Relaxed structures from a DFT study of the reaction H2(g) + Br* → H* + HBr(g) (exchange with a surface group; the two bonds swap partners) at a surface Si atom on Br-covered Si(001)-2×1

They can include metastable forms and reference structures, such as a clean host or a free molecule. Learned potentials proposed many of the starting structures, and made any amorphous part.

A slab (Br16H32Si112), relaxed in r2SCAN+rVV10 with the first 64 atoms held:
160
Lattice="15.3748 0 0 0 15.3748 0 0 0 27.5" pbc="T T F"
H 1.922 0.789 6
H 5.766 0.789 6
H 9.609 0.789 6
H 13.453 0.789 6
H 1.922 3.055 6
H 5.766 3.055 6
H 9.609 3.055 6
H 13.453 3.055 6
H 1.922 4.633 6
H 5.766 4.633 6
H 9.609 4.633 6
H 13.453 4.633 6
H 1.922 6.899 6
H 5.766 6.899 6
H 9.609 6.899 6
H 13.453 6.899 6
H 1.922 8.476 6
H 5.766 8.476 6
H 9.609 8.476 6
H 13.453 8.476 6
H 1.922 10.742 6
H 5.766 10.742 6
H 9.609 10.742 6
H 13.453 10.742 6
H 1.922 12.32 6
H 5.766 12.32 6
H 9.609 12.32 6
H 13.453 12.32 6
H 1.922 14.586 6
H 5.766 14.586 6
H 9.609 14.586 6
H 13.453 14.586 6
Si 1.922 1.922 6.968
Si 5.766 1.922 6.968
Si 9.609 1.922 6.968
Si 13.453 1.922 6.968
Si 1.922 5.766 6.968
Si 5.766 5.766 6.968
Si 9.609 5.766 6.968
Si 13.453 5.766 6.968
Si 1.922 9.609 6.968
Si 5.766 9.609 6.968
Si 9.609 9.609 6.968
Si 13.453 9.609 6.968
Si 1.922 13.453 6.968
Si 5.766 13.453 6.968
Si 9.609 13.453 6.968
Si 13.453 13.453 6.968
Si 0 1.922 8.327
Si 3.844 1.922 8.327
Si 7.687 1.922 8.327
Si 11.531 1.922 8.327
Si 0 5.766 8.327
Si 3.844 5.766 8.327
Si 7.687 5.766 8.327
Si 11.531 5.766 8.327
Si 0 9.609 8.327
Si 3.844 9.609 8.327
Si 7.687 9.609 8.327
Si 11.531 9.609 8.327
Si 0 13.453 8.327
Si 3.844 13.453 8.327
Si 7.687 13.453 8.327
Si 11.531 13.453 8.327
Si 3.874 0 9.684
Si 7.657 0 9.685
Si 11.562 0 9.684
Si 15.343 0 9.685
Si 3.875 3.845 9.684
Si 7.657 3.843 9.685
Si 11.562 3.844 9.684
Si 15.345 3.844 9.684
Si 3.874 7.687 9.685
Si 7.656 7.687 9.685
Si 11.562 7.687 9.684
Si 15.343 7.688 9.685
Si 3.876 11.531 9.685
Si 7.657 11.531 9.685
Si 11.562 11.531 9.684
Si 15.345 11.531 9.685
Si 1.922 0 10.964
Si 9.61 -0.001 10.964
Si 1.923 3.846 10.964
Si 9.61 3.843 10.965
Si 1.922 7.689 10.962
Si 9.609 7.687 10.964
Si 1.922 11.532 10.964
Si 9.61 11.53 10.964
Si 5.765 0 11.121
Si 13.452 0 11.12
Si 5.766 3.844 11.12
Si 13.453 3.844 11.12
Si 5.765 7.687 11.12
Si 13.452 7.688 11.12
Si 5.766 11.531 11.121
Si 13.453 11.532 11.12
Si 1.923 1.923 12.284
Si 9.609 1.922 12.286
Si 1.922 5.768 12.285
Si 9.61 5.766 12.286
Si 1.922 9.61 12.286
Si 9.609 9.608 12.285
Si 1.922 13.453 12.286
Si 9.61 13.452 12.285
Si 5.765 1.922 12.518
Si 13.453 1.922 12.517
Si 5.765 5.765 12.518
Si 13.452 5.765 12.516
Si 5.765 9.609 12.518
Si 13.453 9.609 12.517
Si 5.766 13.453 12.518
Si 13.453 13.453 12.517
Si 0.093 1.921 13.765
Si 3.75 1.922 13.767
Si 7.78 1.921 13.767
Si 11.438 1.923 13.768
Si 0.092 5.767 13.766
Si 3.75 5.766 13.767
Si 7.78 5.766 13.767
Si 11.439 5.766 13.767
Si 0.092 9.609 13.765
Si 3.75 9.609 13.768
Si 7.78 9.608 13.766
Si 11.436 9.609 13.767
Si 0.093 13.454 13.767
Si 3.751 13.453 13.768
Si 7.781 13.452 13.766
Si 11.438 13.452 13.767
Si 0.713 0 14.978
Si 3.13 0 14.977
Si 8.402 -0.001 14.976
Si 10.819 0 14.976
Si 0.714 3.844 14.974
Si 3.129 3.845 14.977
Si 8.402 3.843 14.975
Si 10.817 3.844 14.977
Si 0.714 7.688 14.976
Si 3.13 7.687 14.979
Si 8.402 7.687 14.976
Si 10.817 7.687 14.977
Si 0.714 11.531 14.975
Si 3.129 11.531 14.977
Si 8.401 11.53 14.976
Si 10.817 11.53 14.978
Br 3.861 0.002 17.074
Br 11.55 0.003 17.073
Br 15.358 0.002 17.075
Br 3.859 3.845 17.074
Br 7.668 3.837 17.071
Br 11.544 3.843 17.076
Br 15.353 3.846 17.069
Br 3.859 7.689 17.077
Br 7.668 7.684 17.073
Br 11.551 7.687 17.073
Br 15.359 7.691 17.074
Br 3.86 11.531 17.075
Br 7.668 11.528 17.073
Br 11.545 11.53 17.075
Br 15.351 11.533 17.07
Br 7.67 15.369 17.073

A slab (Br16H34Si112), relaxed in r2SCAN+rVV10 with the first 64 atoms held:
162
Lattice="15.3748 0 0 0 15.3748 0 0 0 27.5" pbc="T T F"
H 1.922 0.789 6
H 5.766 0.789 6
H 9.609 0.789 6
H 13.453 0.789 6
H 1.922 3.055 6
H 5.766 3.055 6
H 9.609 3.055 6
H 13.453 3.055 6
H 1.922 4.633 6
H 5.766 4.633 6
H 9.609 4.633 6
H 13.453 4.633 6
H 1.922 6.899 6
H 5.766 6.899 6
H 9.609 6.899 6
H 13.453 6.899 6
H 1.922 8.476 6
H 5.766 8.476 6
H 9.609 8.476 6
H 13.453 8.476 6
H 1.922 10.742 6
H 5.766 10.742 6
H 9.609 10.742 6
H 13.453 10.742 6
H 1.922 12.32 6
H 5.766 12.32 6
H 9.609 12.32 6
H 13.453 12.32 6
H 1.922 14.586 6
H 5.766 14.586 6
H 9.609 14.586 6
H 13.453 14.586 6
Si 1.922 1.922 6.968
Si 5.766 1.922 6.968
Si 9.609 1.922 6.968
Si 13.453 1.922 6.968
Si 1.922 5.766 6.968
Si 5.766 5.766 6.968
Si 9.609 5.766 6.968
Si 13.453 5.766 6.968
Si 1.922 9.609 6.968
Si 5.766 9.609 6.968
Si 9.609 9.609 6.968
Si 13.453 9.609 6.968
Si 1.922 13.453 6.968
Si 5.766 13.453 6.968
Si 9.609 13.453 6.968
Si 13.453 13.453 6.968
Si 0 1.922 8.327
Si 3.844 1.922 8.327
Si 7.687 1.922 8.327
Si 11.531 1.922 8.327
Si 0 5.766 8.327
Si 3.844 5.766 8.327
Si 7.687 5.766 8.327
Si 11.531 5.766 8.327
Si 0 9.609 8.327
Si 3.844 9.609 8.327
Si 7.687 9.609 8.327
Si 11.531 9.609 8.327
Si 0 13.453 8.327
Si 3.844 13.453 8.327
Si 7.687 13.453 8.327
Si 11.531 13.453 8.327
Si 3.874 0 9.684
Si 7.657 0 9.684
Si 11.562 0 9.684
Si 15.344 0 9.684
Si 3.874 3.844 9.684
Si 7.657 3.844 9.684
Si 11.562 3.843 9.684
Si 15.344 3.844 9.684
Si 3.875 7.687 9.684
Si 7.657 7.687 9.684
Si 11.562 7.687 9.684
Si 15.344 7.687 9.684
Si 3.874 11.531 9.684
Si 7.656 11.531 9.684
Si 11.562 11.531 9.684
Si 15.344 11.531 9.684
Si 1.922 0 10.963
Si 9.609 0 10.963
Si 1.922 3.843 10.963
Si 9.609 3.844 10.963
Si 1.922 7.687 10.964
Si 9.609 7.687 10.963
Si 1.922 11.531 10.963
Si 9.609 11.531 10.963
Si 5.766 0 11.12
Si 13.453 0 11.12
Si 5.765 3.844 11.12
Si 13.453 3.844 11.12
Si 5.766 7.687 11.12
Si 13.453 7.687 11.12
Si 5.765 11.531 11.119
Si 13.453 11.531 11.12
Si 1.922 1.922 12.286
Si 9.609 1.922 12.286
Si 1.922 5.765 12.286
Si 9.609 5.765 12.286
Si 1.922 9.609 12.286
Si 9.609 9.609 12.285
Si 1.922 13.453 12.286
Si 9.609 13.453 12.285
Si 5.765 1.922 12.517
Si 13.453 1.922 12.517
Si 5.765 5.766 12.517
Si 13.453 5.765 12.517
Si 5.766 9.609 12.517
Si 13.453 9.609 12.517
Si 5.766 13.453 12.517
Si 13.453 13.453 12.517
Si 0.093 1.922 13.768
Si 3.751 1.922 13.767
Si 7.78 1.922 13.768
Si 11.438 1.922 13.767
Si 0.093 5.765 13.767
Si 3.751 5.766 13.767
Si 7.78 5.765 13.767
Si 11.438 5.766 13.767
Si 0.093 9.609 13.767
Si 3.751 9.609 13.767
Si 7.78 9.61 13.767
Si 11.438 9.609 13.767
Si 0.093 13.452 13.768
Si 3.751 13.453 13.767
Si 7.78 13.453 13.768
Si 11.438 13.453 13.767
Si 0.714 0 14.977
Si 3.13 0 14.977
Si 8.402 0 14.977
Si 10.817 0 14.977
Si 0.714 3.844 14.977
Si 3.13 3.844 14.977
Si 8.402 3.844 14.977
Si 10.817 3.844 14.977
Si 0.714 7.687 14.976
Si 3.129 7.687 14.977
Si 8.401 7.687 14.976
Si 10.817 7.687 14.978
Si 0.715 11.531 14.977
Si 3.13 11.531 14.977
Si 8.402 11.531 14.977
Si 10.817 11.531 14.976
Br 3.86 0 17.074
Br 11.548 0.001 17.074
Br 3.86 3.845 17.074
Br 7.672 3.842 17.075
Br 11.549 3.846 17.074
Br 15.359 3.843 17.075
Br 3.859 7.688 17.075
Br 7.668 7.686 17.072
Br 11.542 7.69 17.076
Br 15.355 7.686 17.073
Br 3.863 11.533 17.073
Br 7.675 11.528 17.075
Br 11.552 11.533 17.072
Br 15.362 11.53 17.076
Br 7.672 15.373 17.075
Br 15.359 15.373 17.074
H 9.751 9.949 19.621
H 9.463 9.269 19.692

A slab (Br16H34Si112), relaxed in r2SCAN+rVV10 with the first 64 atoms held:
162
Lattice="15.3748 0 0 0 15.3748 0 0 0 27.5" pbc="T T F"
H 1.922 0.789 6
H 5.766 0.789 6
H 9.609 0.789 6
H 13.453 0.789 6
H 1.922 3.055 6
H 5.766 3.055 6
H 9.609 3.055 6
H 13.453 3.055 6
H 1.922 4.633 6
H 5.766 4.633 6
H 9.609 4.633 6
H 13.453 4.633 6
H 1.922 6.899 6
H 5.766 6.899 6
H 9.609 6.899 6
H 13.453 6.899 6
H 1.922 8.476 6
H 5.766 8.476 6
H 9.609 8.476 6
H 13.453 8.476 6
H 1.922 10.742 6
H 5.766 10.742 6
H 9.609 10.742 6
H 13.453 10.742 6
H 1.922 12.32 6
H 5.766 12.32 6
H 9.609 12.32 6
H 13.453 12.32 6
H 1.922 14.586 6
H 5.766 14.586 6
H 9.609 14.586 6
H 13.453 14.586 6
Si 1.922 1.922 6.968
Si 5.766 1.922 6.968
Si 9.609 1.922 6.968
Si 13.453 1.922 6.968
Si 1.922 5.766 6.968
Si 5.766 5.766 6.968
Si 9.609 5.766 6.968
Si 13.453 5.766 6.968
Si 1.922 9.609 6.968
Si 5.766 9.609 6.968
Si 9.609 9.609 6.968
Si 13.453 9.609 6.968
Si 1.922 13.453 6.968
Si 5.766 13.453 6.968
Si 9.609 13.453 6.968
Si 13.453 13.453 6.968
Si 0 1.922 8.327
Si 3.844 1.922 8.327
Si 7.687 1.922 8.327
Si 11.531 1.922 8.327
Si 0 5.766 8.327
Si 3.844 5.766 8.327
Si 7.687 5.766 8.327
Si 11.531 5.766 8.327
Si 0 9.609 8.327
Si 3.844 9.609 8.327
Si 7.687 9.609 8.327
Si 11.531 9.609 8.327
Si 0 13.453 8.327
Si 3.844 13.453 8.327
Si 7.687 13.453 8.327
Si 11.531 13.453 8.327
Si 3.875 0 9.684
Si 7.656 0 9.685
Si 11.562 0 9.684
Si 15.344 0 9.684
Si 3.876 3.845 9.686
Si 7.655 3.845 9.686
Si 11.56 3.842 9.681
Si 15.346 3.842 9.681
Si 3.876 7.687 9.687
Si 7.655 7.687 9.687
Si 11.562 7.687 9.682
Si 15.344 7.687 9.683
Si 3.876 11.53 9.686
Si 7.655 11.53 9.686
Si 11.56 11.532 9.681
Si 15.346 11.532 9.681
Si 1.922 0 10.964
Si 9.609 0 10.964
Si 1.922 3.843 10.963
Si 9.609 3.843 10.963
Si 1.92 7.687 10.964
Si 9.611 7.687 10.964
Si 1.922 11.531 10.963
Si 9.609 11.531 10.963
Si 5.766 0 11.121
Si 13.453 0 11.118
Si 5.766 3.849 11.127
Si 13.453 3.837 11.11
Si 5.765 7.687 11.129
Si 13.453 7.687 11.116
Si 5.766 11.526 11.127
Si 13.453 11.538 11.11
Si 1.922 1.922 12.285
Si 9.609 1.922 12.286
Si 1.917 5.765 12.285
Si 9.614 5.765 12.285
Si 1.916 9.61 12.285
Si 9.614 9.61 12.285
Si 1.921 13.453 12.286
Si 9.61 13.453 12.285
Si 5.765 1.923 12.519
Si 13.453 1.921 12.515
Si 5.765 5.769 12.536
Si 13.453 5.756 12.501
Si 5.765 9.606 12.535
Si 13.453 9.619 12.501
Si 5.765 13.452 12.519
Si 13.453 13.454 12.515
Si 0.092 1.921 13.766
Si 3.749 1.923 13.768
Si 7.781 1.922 13.768
Si 11.439 1.921 13.766
Si 0.08 5.757 13.757
Si 3.733 5.774 13.779
Si 7.798 5.774 13.779
Si 11.451 5.757 13.756
Si 0.08 9.617 13.756
Si 3.732 9.602 13.778
Si 7.798 9.601 13.778
Si 11.45 9.618 13.756
Si 0.092 13.454 13.766
Si 3.749 13.452 13.768
Si 7.782 13.452 13.768
Si 11.439 13.454 13.766
H 5.763 7.717 14.762
Si 0.713 0 14.976
Si 3.129 0 14.977
Si 8.402 0 14.977
Si 10.818 0 14.976
Si 0.708 3.843 14.977
Si 3.124 3.844 14.977
Si 8.407 3.843 14.977
Si 10.822 3.843 14.977
Si 0.658 7.687 14.964
Si 3.056 7.688 14.993
Si 8.475 7.688 14.992
Si 10.873 7.688 14.965
Si 0.708 11.532 14.977
Si 3.123 11.531 14.977
Si 8.408 11.531 14.977
Si 10.823 11.532 14.977
H 5.767 7.667 15.508
Br 3.859 0 17.074
Br 11.549 0.001 17.073
Br 15.357 0 17.073
Br 3.863 3.845 17.073
Br 7.669 3.842 17.073
Br 11.549 3.847 17.075
Br 15.356 3.845 17.075
Br 3.653 7.687 17.143
Br 7.877 7.686 17.142
Br 11.628 7.688 17.051
Br 15.276 7.687 17.05
Br 3.863 11.528 17.072
Br 7.667 11.526 17.071
Br 11.549 11.529 17.075
Br 15.356 11.527 17.075
Br 7.671 15.373 17.074

A slab (Br15H33Si112), relaxed in r2SCAN+rVV10 with the first 64 atoms held:
160
Lattice="15.3748 0 0 0 15.3748 0 0 0 27.5" pbc="T T F"
H 1.922 0.789 6
H 5.766 0.789 6
H 9.609 0.789 6
H 13.453 0.789 6
H 1.922 3.055 6
H 5.766 3.055 6
H 9.609 3.055 6
H 13.453 3.055 6
H 1.922 4.633 6
H 5.766 4.633 6
H 9.609 4.633 6
H 13.453 4.633 6
H 1.922 6.899 6
H 5.766 6.899 6
H 9.609 6.899 6
H 13.453 6.899 6
H 1.922 8.476 6
H 5.766 8.476 6
H 9.609 8.476 6
H 13.453 8.476 6
H 1.922 10.742 6
H 5.766 10.742 6
H 9.609 10.742 6
H 13.453 10.742 6
H 1.922 12.32 6
H 5.766 12.32 6
H 9.609 12.32 6
H 13.453 12.32 6
H 1.922 14.586 6
H 5.766 14.586 6
H 9.609 14.586 6
H 13.453 14.586 6
Si 1.922 1.922 6.968
Si 5.766 1.922 6.968
Si 9.609 1.922 6.968
Si 13.453 1.922 6.968
Si 1.922 5.766 6.968
Si 5.766 5.766 6.968
Si 9.609 5.766 6.968
Si 13.453 5.766 6.968
Si 1.922 9.609 6.968
Si 5.766 9.609 6.968
Si 9.609 9.609 6.968
Si 13.453 9.609 6.968
Si 1.922 13.453 6.968
Si 5.766 13.453 6.968
Si 9.609 13.453 6.968
Si 13.453 13.453 6.968
Si 0 1.922 8.327
Si 3.844 1.922 8.327
Si 7.687 1.922 8.327
Si 11.531 1.922 8.327
Si 0 5.766 8.327
Si 3.844 5.766 8.327
Si 7.687 5.766 8.327
Si 11.531 5.766 8.327
Si 0 9.609 8.327
Si 3.844 9.609 8.327
Si 7.687 9.609 8.327
Si 11.531 9.609 8.327
Si 0 13.453 8.327
Si 3.844 13.453 8.327
Si 7.687 13.453 8.327
Si 11.531 13.453 8.327
Si 3.875 0 9.685
Si 7.656 0 9.685
Si 11.557 0 9.688
Si 15.342 0 9.684
Si 3.874 3.843 9.684
Si 7.659 3.843 9.682
Si 11.564 3.843 9.686
Si 15.342 3.844 9.685
Si 3.874 7.687 9.682
Si 7.659 7.687 9.682
Si 11.566 7.687 9.682
Si 15.344 7.688 9.684
Si 3.874 11.531 9.684
Si 7.659 11.532 9.682
Si 11.564 11.531 9.686
Si 15.342 11.531 9.685
Si 1.92 0 10.962
Si 9.604 0 10.972
Si 1.92 3.843 10.962
Si 9.61 3.842 10.963
Si 1.922 7.688 10.961
Si 9.615 7.687 10.957
Si 1.92 11.532 10.962
Si 9.61 11.532 10.963
Si 5.766 0 11.122
Si 13.451 0 11.12
Si 5.769 3.841 11.116
Si 13.453 3.848 11.126
Si 5.766 7.687 11.114
Si 13.454 7.688 11.122
Si 5.768 11.534 11.116
Si 13.453 11.527 11.126
Si 1.92 1.922 12.285
Si 9.602 1.925 12.294
Si 1.92 5.766 12.283
Si 9.612 5.767 12.277
Si 1.92 9.609 12.283
Si 9.612 9.608 12.277
Si 9.602 13.449 12.294
Si 1.919 13.453 12.285
Si 5.766 1.923 12.519
Si 13.451 1.922 12.518
Si 5.772 5.763 12.506
Si 13.453 5.773 12.528
Si 5.772 9.611 12.507
Si 13.453 9.602 12.528
Si 5.766 13.452 12.519
Si 13.451 13.452 12.518
Si 0.092 1.921 13.768
Si 3.75 1.922 13.765
Si 7.774 1.927 13.784
Si 11.435 1.923 13.769
Si 0.099 5.773 13.777
Si 3.757 5.759 13.751
Si 7.787 5.78 13.753
Si 11.43 5.773 13.771
Si 0.1 9.602 13.776
Si 3.757 9.616 13.752
Si 7.786 9.594 13.753
Si 11.43 9.602 13.772
Si 7.774 13.449 13.784
Si 0.092 13.453 13.767
Si 3.749 13.453 13.764
Si 11.436 13.452 13.769
Si 0.715 -0.001 14.977
Si 3.131 0 14.975
Si 8.402 0 14.986
Si 10.818 0 14.978
Si 0.716 3.844 14.975
Si 3.131 3.845 14.973
Si 10.814 3.846 14.975
Si 8.398 3.865 14.972
Si 0.748 7.687 14.995
Si 3.169 7.687 14.958
Si 8.373 7.687 14.999
Si 10.781 7.687 14.987
Si 0.714 11.531 14.976
Si 3.129 11.53 14.973
Si 8.398 11.51 14.971
Si 10.814 11.529 14.975
H 7.855 7.687 16.393
Br 4.057 7.686 17.001
Br 3.87 0 17.069
Br 11.557 0.002 17.073
Br 15.366 -0.001 17.077
Br 3.855 3.846 17.073
Br 11.544 3.841 17.073
Br 15.358 3.843 17.073
Br 7.671 3.989 17.072
Br 0.044 7.686 17.103
Br 11.531 7.689 17.086
Br 7.669 11.385 17.07
Br 3.851 11.535 17.074
Br 11.543 11.534 17.074
Br 15.357 11.533 17.073
Br 7.683 15.373 17.089
